Relaxed crystal structures

Ni4Rh (I4/m), relaxed in r2SCAN:
{"group": "I4/m", "cell": {"a": 5.634, "c": 3.556}, "sites": [["Ni", "8h", 0.196, 0.402, 0], ["Rh", "2a", 0, 0, 0]]}

Co5Ni4 (I4/mmm), relaxed in r2SCAN:
{"group": "I4/mmm", "cell": {"a": 7.359, "c": 3.518}, "sites": [["Co", "2a", 0, 0, 0], ["Co", "8h", 0.3341, 0.3341, 0], ["Ni", "8i", 0.3339, 0, 0]]}

Pr2Si (Pnma), relaxed in r2SCAN:
{"group": "Pnma", "cell": {"a": 8.036, "b": 4.558, "c": 9.571}, "sites": [["Pr", "4c", 0.0356, 0.25, 0.1648], ["Pr", "4c", 0.1399, 0.25, 0.5688], ["Si", "4c", 0.2445, 0.25, 0.8745]]}
